Relaxed structures from a DFT study of these cases:
- the reaction O-H* + SiMe2(NMe2)2 → O-SiMe2(NMe2)* + HNMe2 (SiMe2(NMe2)2 = bis(dimethylamino)dimethylsilane) on hydroxylated monoclinic ZrO2(-111), with 4.5 bridging OH per nm²
- the reaction SiMe2(NMe2)2 → SiMe2(NMe2)* + NMe2* (SiMe2(NMe2)2 = bis(dimethylamino)dimethylsilane) on hydroxylated monoclinic ZrO2(-111), with 4.5 bridging OH per nm²
- bis(dimethylamino)dimethylsilane adsorbed on hydroxylated monoclinic ZrO2(-111), with 4.5 bridging OH per nm²

They can include metastable forms and reference structures, such as a clean host or a free molecule. Learned potentials proposed many of the starting structures, and made any amorphous part.

A slab (C6H30N2O78SiZr36), relaxed in r2SCAN+rVV10 with the first 45 atoms held:
153
Lattice="11.9703 0 0 -4.9808 11.1149 0 0 0 32.5" pbc="T T F"
H 0.136 2.003 6.001
H 6.455 5.707 6.001
H 0.808 9.414 6
H 7.439 2.71 6.131
H 1.79 6.416 6.131
H -3.862 10.115 6.135
O -0.314 2.757 6.399
O 6.005 6.461 6.4
O 0.357 10.167 6.4
O 7.946 3.331 6.665
O 2.297 7.037 6.664
O -3.355 10.739 6.665
O 10.665 0.424 7.316
O 5.014 4.129 7.315
O -0.636 7.834 7.316
O 4.15 0.677 7.63
O 8.146 0.699 7.563
Zr 9.684 2.355 7.648
O -1.501 4.382 7.631
O 2.496 4.404 7.561
Zr 4.033 6.059 7.648
O -3.154 8.109 7.562
O 4.819 8.087 7.63
Zr -1.617 9.764 7.648
Zr 3.741 2.632 8.046
Zr -1.91 6.337 8.046
Zr 4.411 10.042 8.046
Zr 6.226 0.108 8.101
Zr 0.575 3.813 8.1
Zr 6.894 7.518 8.101
O 1.75 2.014 8.175
O 8.07 5.719 8.178
O 2.42 9.424 8.178
Zr 0.501 0.4 8.405
Zr 6.821 4.106 8.405
Zr 1.17 7.811 8.405
O 5.89 2.14 8.743
O 0.24 5.845 8.743
O 6.559 9.55 8.743
O -0.659 2.231 9.026
O 5.661 5.936 9.027
O 0.01 9.641 9.027
O 8.57 3.07 9.241
O 2.919 6.775 9.241
O -2.731 10.48 9.24
O 3.793 3.013 9.976
O -1.864 6.696 9.998
O 4.474 10.427 9.988
O 6.68 0.182 10.305
O 1.022 3.908 10.31
O 7.359 7.592 10.332
O 0.241 0.31 10.546
O 6.57 4.028 10.542
O 0.909 7.723 10.543
Zr 5.563 2.029 10.837
Zr -0.097 5.736 10.845
Zr 6.231 9.443 10.856
O 4.25 0.466 11.038
O 4.924 7.879 11.024
O -1.407 4.164 11.059
Zr -0.273 2.336 11.166
Zr 6.041 6.038 11.176
Zr 0.386 9.74 11.164
Zr 8.616 3.538 11.292
Zr 2.971 7.272 11.252
Zr -2.681 10.96 11.255
O 9.754 1.726 11.446
O 4.084 5.451 11.398
O -1.574 9.126 11.397
Zr 8.424 0.159 11.57
Zr 2.776 3.878 11.561
Zr -2.878 7.556 11.606
O 1.791 1.877 11.854
O 8.099 5.545 11.934
O 2.456 9.29 11.876
O 7.296 1.988 12.071
O 1.65 5.71 12.109
O -3.999 9.396 12.122
O 4.566 2.974 12.395
O -1.101 6.605 12.452
O 5.216 10.307 12.453
O -0.198 2.832 13.196
O 6.08 6.49 13.213
O 0.419 10.134 13.183
O 3.333 7.373 13.389
O -2.304 11.07 13.39
O 8.934 3.612 13.528
O 8.117 0.051 13.669
O 2.461 3.752 13.655
O -3.222 7.438 13.714
Zr 1.555 1.775 14.014
Zr 2.179 9.188 14.022
Zr 7.825 5.448 14.077
O 0.252 0.179 14.213
Zr 4.57 3.251 14.346
Zr 2.144 5.795 14.299
O 0.941 7.584 14.334
Zr -3.556 9.491 14.324
Zr 7.701 1.995 14.382
Zr -1.061 6.961 14.394
Zr 5.255 10.726 14.395
O 5.669 1.418 14.488
O 6.592 3.844 14.519
Zr -1.22 3.557 14.807
O 0.214 5.19 14.822
O 4.168 5.238 14.796
Zr 4.963 7.267 14.791
O -1.483 8.906 14.821
Zr -0.689 10.951 14.757
O 6.498 8.933 14.88
O 9.794 1.609 14.952
O -2.32 5.429 15.136
O 4.001 9.198 15.095
O 3.304 1.789 15.165
O 0.498 2.528 15.677
O 1.11 10.092 15.742
O 6.702 6.34 15.791
O 3.032 6.898 16.032
O -2.691 10.562 16.023
H 1.674 10.791 16.121
H 7.2 7.042 16.224
H 1.833 0.218 16.379
O 7.531 1.598 16.396
H 2.594 7.676 16.395
H 0.852 2.885 16.528
H 6.652 1.763 16.75
H 0.333 6.284 16.91
H 8.314 3.735 17.116
H 3.121 3.605 17.297
H 2.272 5.156 17.281
H 9.412 1.708 17.387
N -1.568 3.57 17.43
H 11.178 1.594 17.471
H 9.113 5.261 17.517
C 9.087 4.196 17.732
C 10.307 2.137 17.833
C 2.445 4.256 17.866
C -0.124 6.177 17.893
H -1.098 6.673 17.884
N 1.206 3.536 18.153
H 2.152 1.674 18.405
Si -0.296 4.396 18.394
H 0.502 6.707 18.615
H 8.807 4.033 18.78
H 2.968 4.553 18.786
H 10.231 2.037 18.924
C 1.497 2.353 18.962
H 0.59 1.811 19.22
H 2.013 2.622 19.894
C -0.76 4.347 20.206
H -1.629 4.974 20.415
H -0.97 3.348 20.591
H 0.076 4.749 20.784

A slab (C6H30N2O78SiZr36), relaxed in r2SCAN+rVV10 with the first 45 atoms held:
153
Lattice="11.9703 0 0 -4.9808 11.1149 0 0 0 32.5" pbc="T T F"
H 0.136 2.003 6.001
H 6.455 5.707 6.001
H 0.808 9.414 6
H 7.439 2.71 6.131
H 1.79 6.416 6.131
H -3.862 10.115 6.135
O -0.314 2.757 6.399
O 6.005 6.461 6.4
O 0.357 10.167 6.4
O 7.946 3.331 6.665
O 2.297 7.037 6.664
O -3.355 10.739 6.665
O 10.665 0.424 7.316
O 5.014 4.129 7.315
O -0.636 7.834 7.316
O 4.15 0.677 7.63
O 8.146 0.699 7.563
Zr 9.684 2.355 7.648
O -1.501 4.382 7.631
O 2.496 4.404 7.561
Zr 4.033 6.059 7.648
O -3.154 8.109 7.562
O 4.819 8.087 7.63
Zr -1.617 9.764 7.648
Zr 3.741 2.632 8.046
Zr -1.91 6.337 8.046
Zr 4.411 10.042 8.046
Zr 6.226 0.108 8.101
Zr 0.575 3.813 8.1
Zr 6.894 7.518 8.101
O 1.75 2.014 8.175
O 8.07 5.719 8.178
O 2.42 9.424 8.178
Zr 0.501 0.4 8.405
Zr 6.821 4.106 8.405
Zr 1.17 7.811 8.405
O 5.89 2.14 8.743
O 0.24 5.845 8.743
O 6.559 9.55 8.743
O -0.659 2.231 9.026
O 5.661 5.936 9.027
O 0.01 9.641 9.027
O 8.57 3.07 9.241
O 2.919 6.775 9.241
O -2.731 10.48 9.24
O 3.807 3.009 9.989
O -1.859 6.72 9.975
O 4.456 10.401 10.01
O 6.698 0.186 10.344
O 1.031 3.884 10.298
O 7.337 7.62 10.318
O 0.241 0.314 10.543
O 6.562 4.011 10.545
O 0.92 7.732 10.542
Zr -0.09 5.732 10.836
Zr 5.569 2.03 10.86
Zr 6.205 9.452 10.874
O 4.255 0.473 11.023
O -1.399 4.171 11.038
O 4.908 7.868 11.067
Zr -0.279 2.329 11.158
Zr 8.623 3.545 11.247
Zr 6.048 6.041 11.155
Zr 0.395 9.748 11.166
Zr -2.678 10.978 11.248
Zr 2.963 7.233 11.29
O 9.73 1.717 11.395
O 4.101 5.425 11.429
O -1.569 9.161 11.388
Zr 8.448 0.138 11.644
Zr 2.777 3.861 11.566
Zr -2.875 7.591 11.558
O 8.116 5.581 11.843
O 1.789 1.882 11.875
O 2.451 9.248 11.935
O 7.309 1.986 12.136
O 1.637 5.679 12.067
O -3.999 9.423 12.119
O -1.086 6.69 12.391
O 4.561 2.902 12.464
O 5.23 10.314 12.504
O -0.245 2.725 13.173
O 6.116 6.511 13.18
O 0.418 10.184 13.198
O 8.987 3.667 13.383
O -2.326 11.084 13.388
O 3.253 7.27 13.498
O 2.479 3.758 13.668
O -3.206 7.454 13.654
O 8.064 0.031 13.755
Zr 1.5 1.781 14.018
Zr 7.872 5.474 13.987
Zr 2.149 9.14 14.051
Zr 7.748 2.087 14.32
O 6.571 3.899 14.256
Zr -1.087 6.957 14.343
Zr -3.512 9.508 14.295
O 0.28 0.173 14.391
Zr 4.583 3.317 14.41
Zr 2.036 5.684 14.384
O 0.012 5.126 14.455
Zr 5.26 10.653 14.52
O 0.941 7.537 14.568
Zr -1.359 3.552 14.74
O 9.829 1.52 14.793
Zr 5.068 7.254 14.77
O -1.488 8.939 14.77
O 6.541 8.863 14.836
Zr -0.695 10.971 14.783
O 5.827 1.528 14.889
O 4.147 5.324 14.997
O 3.97 9.079 15.047
O 3.324 1.788 15.096
O -2.353 5.501 15.152
O 0.447 2.721 15.722
O 6.832 6.252 15.708
O 1.058 10.071 15.777
O 8.638 3.154 16.027
O -2.55 10.593 16.04
H 1.022 3.434 16.074
H 1.515 10.872 16.065
H 7.371 6.885 16.192
H 2.054 0.299 16.378
H 8.189 3.925 16.393
O 1.859 5.138 16.382
H 0.993 5.337 16.751
H 2.849 8.673 17.022
H 8.97 1.023 17.078
H 11.278 1.272 17.073
H 2.667 6.911 17.109
H 7.956 8.7 17.094
H 3.207 10.542 17.22
N 5.329 10.512 17.167
N 4.662 7.568 17.293
H -4.593 11.021 17.333
C 9.028 0.038 17.546
C 3.202 7.773 17.51
C 11.389 0.322 17.594
H 4.357 5.511 17.562
H 6.019 6.017 17.861
C 4.979 6.294 17.998
C 7.419 8.521 18.025
Si 5.6 8.934 17.981
H 7.571 7.485 18.335
H 8.949 0.181 18.631
H 2.973 7.828 18.581
H 11.362 0.512 18.676
H -4.065 9.146 18.778
H 4.748 6.367 19.067
C 5.091 9.134 19.776
H 4.022 9.279 19.93
H 5.605 9.994 20.211
H 5.395 8.258 20.353

A slab (C6H30N2O78SiZr36), relaxed in r2SCAN+rVV10 with the first 45 atoms held:
153
Lattice="11.9703 0 0 -4.9808 11.1149 0 0 0 32.5" pbc="T T F"
H 0.136 2.003 6.001
H 6.455 5.707 6.001
H 0.808 9.414 6
H 7.439 2.71 6.131
H 1.79 6.416 6.131
H -3.862 10.115 6.135
O -0.314 2.757 6.399
O 6.005 6.461 6.4
O 0.357 10.167 6.4
O 7.946 3.331 6.665
O 2.297 7.037 6.664
O -3.355 10.739 6.665
O 10.665 0.424 7.316
O 5.014 4.129 7.315
O -0.636 7.834 7.316
O 4.15 0.677 7.63
O 8.146 0.699 7.563
Zr 9.684 2.355 7.648
O -1.501 4.382 7.631
O 2.496 4.404 7.561
Zr 4.033 6.059 7.648
O -3.154 8.109 7.562
O 4.819 8.087 7.63
Zr -1.617 9.764 7.648
Zr 3.741 2.632 8.046
Zr -1.91 6.337 8.046
Zr 4.411 10.042 8.046
Zr 6.226 0.108 8.101
Zr 0.575 3.813 8.1
Zr 6.894 7.518 8.101
O 1.75 2.014 8.175
O 8.07 5.719 8.178
O 2.42 9.424 8.178
Zr 0.501 0.4 8.405
Zr 6.821 4.106 8.405
Zr 1.17 7.811 8.405
O 5.89 2.14 8.743
O 0.24 5.845 8.743
O 6.559 9.55 8.743
O -0.659 2.231 9.026
O 5.661 5.936 9.027
O 0.01 9.641 9.027
O 8.57 3.07 9.241
O 2.919 6.775 9.241
O -2.731 10.48 9.24
O 3.794 3.014 9.976
O -1.863 6.696 9.998
O 4.473 10.427 9.988
O 6.68 0.181 10.304
O 1.022 3.908 10.31
O 7.359 7.592 10.332
O 0.24 0.31 10.545
O 6.57 4.028 10.542
O 0.909 7.723 10.543
Zr 5.563 2.028 10.837
Zr -0.098 5.736 10.845
Zr 6.231 9.443 10.856
O 4.25 0.465 11.038
O 4.924 7.879 11.024
O -1.407 4.164 11.057
Zr -0.273 2.337 11.164
Zr 6.041 6.038 11.176
Zr 0.386 9.74 11.164
Zr 8.616 3.538 11.292
Zr 2.971 7.272 11.253
Zr -2.681 10.96 11.254
O 9.754 1.726 11.447
O 4.084 5.452 11.398
O -1.573 9.125 11.398
Zr 8.423 0.16 11.57
Zr 2.776 3.879 11.56
Zr -2.877 7.556 11.607
O 1.791 1.877 11.852
O 8.099 5.545 11.934
O 2.456 9.291 11.877
O 7.295 1.988 12.07
O 1.65 5.711 12.109
O -3.998 9.395 12.122
O 4.563 2.971 12.394
O -1.1 6.605 12.454
O 5.216 10.305 12.453
O -0.197 2.835 13.193
O 6.081 6.491 13.212
O 0.419 10.135 13.184
O 3.333 7.373 13.39
O -2.302 11.069 13.39
O 8.935 3.611 13.526
O 8.117 0.053 13.67
O 2.46 3.752 13.654
O -3.222 7.438 13.714
Zr 1.555 1.775 14.01
Zr 2.179 9.189 14.022
Zr 7.825 5.448 14.076
O 0.252 0.178 14.208
Zr 4.569 3.252 14.344
Zr 2.142 5.796 14.301
O 0.94 7.585 14.334
Zr -3.556 9.491 14.324
Zr 7.703 1.999 14.382
Zr -1.063 6.961 14.397
Zr 5.255 10.725 14.394
O 5.669 1.419 14.492
O 6.59 3.845 14.509
Zr -1.217 3.554 14.807
O 0.214 5.191 14.827
O 4.168 5.238 14.795
Zr 4.964 7.266 14.79
O -1.483 8.907 14.822
Zr -0.689 10.952 14.757
O 6.498 8.932 14.88
O 9.795 1.609 14.952
O -2.32 5.426 15.138
O 4.001 9.197 15.095
O 3.302 1.79 15.164
O 0.498 2.524 15.67
O 1.112 10.096 15.742
O 6.7 6.336 15.79
O 3.031 6.895 16.034
O -2.692 10.561 16.024
H 1.674 10.795 16.121
H 7.2 7.031 16.23
H 1.832 0.219 16.377
O 7.535 1.632 16.401
H 2.593 7.673 16.398
H 0.867 2.876 16.519
H 6.656 1.798 16.753
H 0.325 6.238 16.928
H 8.353 3.767 17.16
H 3.184 3.571 17.299
H 2.329 5.119 17.292
H 9.412 1.716 17.389
H 11.176 1.569 17.463
N -1.531 3.558 17.453
H 9.186 5.274 17.555
C 10.317 2.122 17.837
C 9.141 4.21 17.77
C 2.499 4.211 17.867
C -0.044 6.127 17.948
H -0.992 6.661 18.041
N 1.261 3.477 18.124
H 2.239 1.626 18.314
Si -0.233 4.34 18.416
H 0.668 6.612 18.619
H 8.869 4.053 18.821
H 3.006 4.495 18.8
H 10.244 2.008 18.927
C 1.56 2.267 18.89
H 0.659 1.698 19.109
H 2.057 2.505 19.84
C -0.657 4.249 20.237
H -1.541 4.841 20.48
H -0.819 3.238 20.61
H 0.181 4.673 20.798

A slab (C6H30N2O78SiZr36), relaxed in r2SCAN+rVV10 with the first 45 atoms held:
153
Lattice="11.9703 0 0 -4.9808 11.1149 0 0 0 32.5" pbc="T T F"
H 0.136 2.003 6.001
H 6.455 5.707 6.001
H 0.808 9.414 6
H 7.439 2.71 6.131
H 1.79 6.416 6.131
H -3.862 10.115 6.135
O -0.314 2.757 6.399
O 6.005 6.461 6.4
O 0.357 10.167 6.4
O 7.946 3.331 6.665
O 2.297 7.037 6.664
O -3.355 10.739 6.665
O 10.665 0.424 7.316
O 5.014 4.129 7.315
O -0.636 7.834 7.316
O 4.15 0.677 7.63
O 8.146 0.699 7.563
Zr 9.684 2.355 7.648
O -1.501 4.382 7.631
O 2.496 4.404 7.561
Zr 4.033 6.059 7.648
O -3.154 8.109 7.562
O 4.819 8.087 7.63
Zr -1.617 9.764 7.648
Zr 3.741 2.632 8.046
Zr -1.91 6.337 8.046
Zr 4.411 10.042 8.046
Zr 6.226 0.108 8.101
Zr 0.575 3.813 8.1
Zr 6.894 7.518 8.101
O 1.75 2.014 8.175
O 8.07 5.719 8.178
O 2.42 9.424 8.178
Zr 0.501 0.4 8.405
Zr 6.821 4.106 8.405
Zr 1.17 7.811 8.405
O 5.89 2.14 8.743
O 0.24 5.845 8.743
O 6.559 9.55 8.743
O -0.659 2.231 9.026
O 5.661 5.936 9.027
O 0.01 9.641 9.027
O 8.57 3.07 9.241
O 2.919 6.775 9.241
O -2.731 10.48 9.24
O 3.797 3.018 9.985
O -1.852 6.719 9.991
O 4.468 10.423 9.987
O 6.684 0.192 10.314
O 1.033 3.904 10.317
O 7.357 7.606 10.319
O 0.241 0.314 10.545
O 6.561 4.022 10.546
O 0.912 7.726 10.546
Zr 5.56 2.03 10.841
Zr -0.09 5.739 10.849
Zr 6.233 9.439 10.844
O 4.245 0.463 11.006
O -1.406 4.171 11.01
O 4.917 7.873 11.012
Zr -0.285 2.341 11.163
Zr 6.04 6.045 11.173
Zr 0.386 9.749 11.168
Zr 8.617 3.562 11.266
Zr 2.971 7.262 11.264
Zr -2.682 10.966 11.259
O 9.742 1.728 11.422
O 4.095 5.431 11.426
O -1.558 9.136 11.422
Zr 8.424 0.16 11.58
Zr 2.772 3.867 11.582
Zr -2.872 7.565 11.592
O 1.773 1.877 11.879
O 8.094 5.584 11.891
O 2.448 9.284 11.886
O 7.3 1.991 12.103
O 1.654 5.704 12.113
O -3.997 9.404 12.114
O 4.528 2.871 12.434
O 5.207 10.295 12.435
O -1.104 6.587 12.454
O -0.224 2.844 13.19
O 6.094 6.55 13.202
O 0.451 10.254 13.193
O 8.997 3.659 13.396
O 3.349 7.372 13.404
O -2.308 11.078 13.391
O 8.099 0.05 13.688
O 2.443 3.757 13.685
O -3.197 7.458 13.695
Zr 1.529 1.784 14.017
Zr 7.841 5.494 14.048
Zr 2.203 9.19 14.025
O 6.579 3.874 14.204
O 0.268 0.188 14.255
Zr 7.755 2.083 14.316
Zr 2.121 5.795 14.329
O 0.94 7.594 14.27
Zr -3.54 9.496 14.323
Zr 4.598 3.267 14.369
Zr -1.052 6.97 14.4
Zr 5.267 10.676 14.372
O 9.839 1.525 14.808
Zr -1.349 3.532 14.77
O 4.182 5.218 14.801
Zr 4.993 7.249 14.795
O -1.463 8.944 14.783
O 6.501 8.921 14.828
Zr -0.68 10.961 14.77
O 5.839 1.494 14.869
O 0.202 5.192 14.868
O 3.323 1.767 15.113
O -2.32 5.455 15.124
O 3.995 9.18 15.129
O 6.72 6.267 15.733
O 0.396 2.567 15.766
O 1.056 9.98 15.771
O 8.577 3.125 16.029
O 3.008 6.845 16.049
O -2.66 10.564 16.032
H 0.904 3.233 16.242
H 1.566 10.626 16.271
H 1.87 0.217 16.403
H 8.086 3.858 16.415
H 2.558 7.609 16.429
H 7.178 6.593 16.554
H -0.278 7.989 16.768
H -0.787 6.297 17.101
C -0.542 7.261 17.55
H 6.331 8.697 17.492
H 9.609 4.793 17.627
H -3.927 9.092 17.66
H -1.248 9.802 18.021
H 0.374 7.113 18.145
C 7.213 8.562 18.128
H 5.514 6.505 18.182
N 7.526 7.137 18.248
N -1.644 7.764 18.344
C 9.5 4.991 18.694
C 6.39 6.422 18.835
C -1.381 9.099 18.85
H 6.62 5.36 18.94
Si -2.882 6.776 19.003
H 8.739 4.311 19.078
H 6.993 9.025 19.102
H -1.527 4.733 19.184
H -0.476 9.123 19.476
H -2.215 9.458 19.454
H 6.112 6.818 19.822
C -3.053 7.101 20.841
H -3.449 8.095 21.061
H 8.243 6.376 21.302
H -2.085 7.015 21.34

A slab (C6H30N2O78SiZr36), relaxed in r2SCAN+rVV10 with the first 45 atoms held:
153
Lattice="11.9703 0 0 -4.9808 11.1149 0 0 0 32.5" pbc="T T F"
H 0.136 2.003 6.001
H 6.455 5.707 6.001
H 0.808 9.414 6
H 7.439 2.71 6.131
H 1.79 6.416 6.131
H -3.862 10.115 6.135
O -0.314 2.757 6.399
O 6.005 6.461 6.4
O 0.357 10.167 6.4
O 7.946 3.331 6.665
O 2.297 7.037 6.664
O -3.355 10.739 6.665
O 10.665 0.424 7.316
O 5.014 4.129 7.315
O -0.636 7.834 7.316
O 4.15 0.677 7.63
O 8.146 0.699 7.563
Zr 9.684 2.355 7.648
O -1.501 4.382 7.631
O 2.496 4.404 7.561
Zr 4.033 6.059 7.648
O -3.154 8.109 7.562
O 4.819 8.087 7.63
Zr -1.617 9.764 7.648
Zr 3.741 2.632 8.046
Zr -1.91 6.337 8.046
Zr 4.411 10.042 8.046
Zr 6.226 0.108 8.101
Zr 0.575 3.813 8.1
Zr 6.894 7.518 8.101
O 1.75 2.014 8.175
O 8.07 5.719 8.178
O 2.42 9.424 8.178
Zr 0.501 0.4 8.405
Zr 6.821 4.106 8.405
Zr 1.17 7.811 8.405
O 5.89 2.14 8.743
O 0.24 5.845 8.743
O 6.559 9.55 8.743
O -0.659 2.231 9.026
O 5.661 5.936 9.027
O 0.01 9.641 9.027
O 8.57 3.07 9.241
O 2.919 6.775 9.241
O -2.731 10.48 9.24
O 3.803 3.008 9.986
O -1.854 6.728 9.981
O 4.467 10.422 10.003
O 6.699 0.196 10.329
O 1.033 3.894 10.305
O 7.347 7.618 10.327
O 0.242 0.316 10.545
O 6.561 4.014 10.549
O 0.913 7.73 10.546
Zr 5.575 2.025 10.846
Zr -0.094 5.734 10.835
Zr 6.215 9.456 10.874
O 4.249 0.466 10.999
O -1.408 4.17 10.999
O 4.912 7.875 11.022
Zr -0.283 2.338 11.158
Zr 6.033 6.053 11.181
Zr 0.394 9.754 11.166
Zr 8.618 3.555 11.255
Zr 2.97 7.259 11.263
Zr -2.676 10.969 11.253
O 9.743 1.729 11.414
O 4.089 5.426 11.416
O -1.557 9.139 11.418
Zr 8.453 0.15 11.627
Zr 2.778 3.858 11.566
Zr -2.881 7.578 11.572
O 1.78 1.876 11.874
O 8.091 5.586 11.869
O 2.457 9.282 11.892
O 7.312 1.984 12.131
O 1.643 5.691 12.084
O -3.996 9.42 12.122
O 4.548 2.877 12.439
O -1.129 6.576 12.424
O 5.229 10.305 12.503
O -0.218 2.84 13.176
O 6.07 6.523 13.214
O 0.444 10.259 13.183
O 8.995 3.669 13.385
O 3.342 7.33 13.397
O -2.31 11.08 13.386
O 8.096 0.04 13.744
O 2.458 3.76 13.671
O -3.209 7.464 13.675
Zr 1.526 1.788 14.005
Zr 7.839 5.49 14
Zr 2.193 9.171 14.008
O 0.907 7.597 14.194
O 0.281 0.189 14.34
Zr 7.773 2.085 14.324
O 6.594 3.875 14.254
Zr 2.091 5.778 14.282
Zr -3.532 9.505 14.314
Zr 4.607 3.268 14.378
Zr -1.07 6.974 14.356
Zr 5.281 10.65 14.516
O 9.856 1.54 14.787
Zr -1.352 3.565 14.753
O 0.168 5.209 14.832
O -1.478 8.929 14.799
Zr -0.68 10.96 14.774
O 5.852 1.494 14.9
O 4.181 5.21 14.873
Zr 4.95 7.22 14.86
O 6.534 8.873 14.867
O 3.328 1.777 15.1
O -2.338 5.477 15.11
O 3.974 9.109 15.099
O 0.441 2.653 15.733
O 6.75 6.237 15.739
O 1.058 9.973 15.763
O 8.663 3.15 16.04
O 2.81 6.795 15.993
O -2.576 10.601 16.024
H 0.942 3.366 16.143
H 7.254 6.916 16.199
H 1.541 10.71 16.157
H 2.004 0.301 16.348
H 2.29 7.534 16.326
H 8.208 3.917 16.408
H 3.297 10.299 17.039
H 8.749 0.907 17.052
H 10.855 1.578 17.125
H 7.977 8.414 17.082
N 5.358 10.665 17.267
H 0.241 0.527 17.491
C 3.946 11.039 17.5
C 11.158 0.706 17.697
N 4.953 7.796 17.903
H 3.008 8.657 18.015
C 7.701 8.868 18.033
H 5.014 5.706 18.075
H -3.648 9.758 18.122
H 6.598 6.462 18.154
Si 5.893 9.252 18.233
H 3.082 6.919 18.277
C 5.561 6.572 18.455
C 3.593 7.861 18.469
H 8.681 0.007 18.567
H 11.032 0.928 18.765
H 7.995 8.187 18.836
H 5.51 6.555 19.555
H 3.618 8.025 19.556
C 5.691 9.686 20.052
H 4.738 10.151 20.307
H 6.486 10.356 20.385
H 5.775 8.773 20.648

A slab (C6H30N2O78SiZr36), relaxed in r2SCAN+rVV10 with the first 45 atoms held:
153
Lattice="11.9703 0 0 -4.9808 11.1149 0 0 0 32.5" pbc="T T F"
H 0.136 2.003 6.001
H 6.455 5.707 6.001
H 0.808 9.414 6
H 7.439 2.71 6.131
H 1.79 6.416 6.131
H -3.862 10.115 6.135
O -0.314 2.757 6.399
O 6.005 6.461 6.4
O 0.357 10.167 6.4
O 7.946 3.331 6.665
O 2.297 7.037 6.664
O -3.355 10.739 6.665
O 10.665 0.424 7.316
O 5.014 4.129 7.315
O -0.636 7.834 7.316
O 4.15 0.677 7.63
O 8.146 0.699 7.563
Zr 9.684 2.355 7.648
O -1.501 4.382 7.631
O 2.496 4.404 7.561
Zr 4.033 6.059 7.648
O -3.154 8.109 7.562
O 4.819 8.087 7.63
Zr -1.617 9.764 7.648
Zr 3.741 2.632 8.046
Zr -1.91 6.337 8.046
Zr 4.411 10.042 8.046
Zr 6.226 0.108 8.101
Zr 0.575 3.813 8.1
Zr 6.894 7.518 8.101
O 1.75 2.014 8.175
O 8.07 5.719 8.178
O 2.42 9.424 8.178
Zr 0.501 0.4 8.405
Zr 6.821 4.106 8.405
Zr 1.17 7.811 8.405
O 5.89 2.14 8.743
O 0.24 5.845 8.743
O 6.559 9.55 8.743
O -0.659 2.231 9.026
O 5.661 5.936 9.027
O 0.01 9.641 9.027
O 8.57 3.07 9.241
O 2.919 6.775 9.241
O -2.731 10.48 9.24
O 3.796 3.026 9.972
O -1.861 6.704 10.011
O 4.474 10.427 9.988
O 6.683 0.177 10.297
O 1.018 3.921 10.315
O 7.369 7.596 10.341
O 0.24 0.301 10.546
O 6.572 4.031 10.543
O 0.912 7.728 10.546
Zr 5.566 2.027 10.832
Zr -0.116 5.749 10.881
Zr 6.236 9.439 10.859
O 4.252 0.465 11.026
O -1.415 4.165 11.047
O 4.919 7.885 11.011
Zr -0.275 2.339 11.141
Zr 6.047 6.049 11.167
Zr 0.393 9.742 11.161
Zr -2.674 10.948 11.24
Zr 8.612 3.53 11.293
Zr 2.97 7.277 11.251
O 9.756 1.721 11.436
O 4.085 5.46 11.401
O -1.562 9.122 11.4
Zr 8.424 0.161 11.574
Zr 2.774 3.894 11.553
Zr -2.847 7.543 11.646
O 1.801 1.877 11.814
O 8.102 5.548 11.934
O 2.457 9.297 11.888
O 7.286 1.977 12.062
O 1.651 5.725 12.118
O -3.985 9.382 12.137
O 4.564 2.969 12.39
O -1.103 6.588 12.525
O 5.212 10.304 12.454
O -0.184 2.85 13.158
O 6.086 6.526 13.187
O 0.439 10.168 13.181
O 3.32 7.389 13.397
O -2.297 11.074 13.362
O 8.916 3.572 13.489
O 2.449 3.755 13.646
O 8.135 0.075 13.691
O -3.222 7.425 13.776
Zr 1.578 1.754 13.941
Zr 7.823 5.451 14.049
Zr 2.169 9.194 14.031
O 0.252 0.189 14.187
Zr 4.575 3.26 14.331
Zr 2.14 5.809 14.311
Zr -3.562 9.496 14.316
Zr 7.719 2.013 14.416
O 0.932 7.595 14.388
Zr 5.254 10.731 14.396
O 5.698 1.437 14.538
O 6.593 3.863 14.551
Zr -1.082 6.95 14.553
Zr -0.687 10.977 14.737
Zr -1.196 3.537 14.771
O 4.169 5.234 14.782
Zr 4.966 7.302 14.767
O -1.475 8.946 14.787
O 6.477 8.941 14.826
O 0.234 5.176 14.869
O 9.842 1.629 14.994
O 3.308 1.804 15.12
O -2.356 5.316 15.103
O 3.982 9.216 15.111
O 0.539 2.469 15.651
O 6.631 6.333 15.768
O 1.091 10.107 15.759
O 3.06 6.871 16.049
O -2.683 10.633 15.982
H 1.102 3.102 16.103
H 6.321 5.535 16.214
H 1.647 10.794 16.162
H 1.853 0.299 16.331
H 2.628 7.649 16.418
O 7.622 1.796 16.45
H 6.749 1.954 16.821
H 8.552 7.557 16.812
H 8.02 4.352 17.07
N -1.411 6.923 17.143
H 0.058 8.436 17.064
H -2.246 8.865 17.087
H 1.01 4.799 17.305
C -2.539 7.864 17.386
N -0.946 3.984 17.463
H 0.665 6.863 17.596
H 11.065 1.899 17.683
H 9.437 2.566 17.664
C -0.176 7.554 17.665
H 0.933 3.123 17.912
C 0.452 4.102 17.934
C 8.292 4.95 17.94
C 10.451 2.734 18.027
Si -1.879 5.407 17.989
H 7.647 5.826 17.988
H -2.824 7.897 18.448
H -0.284 7.871 18.709
H 8.097 4.339 18.826
H 0.514 4.446 18.971
H 10.455 2.738 19.125
C -1.531 5.702 19.817
H -0.532 6.064 20.056
H -2.244 6.429 20.213
H -1.691 4.775 20.373
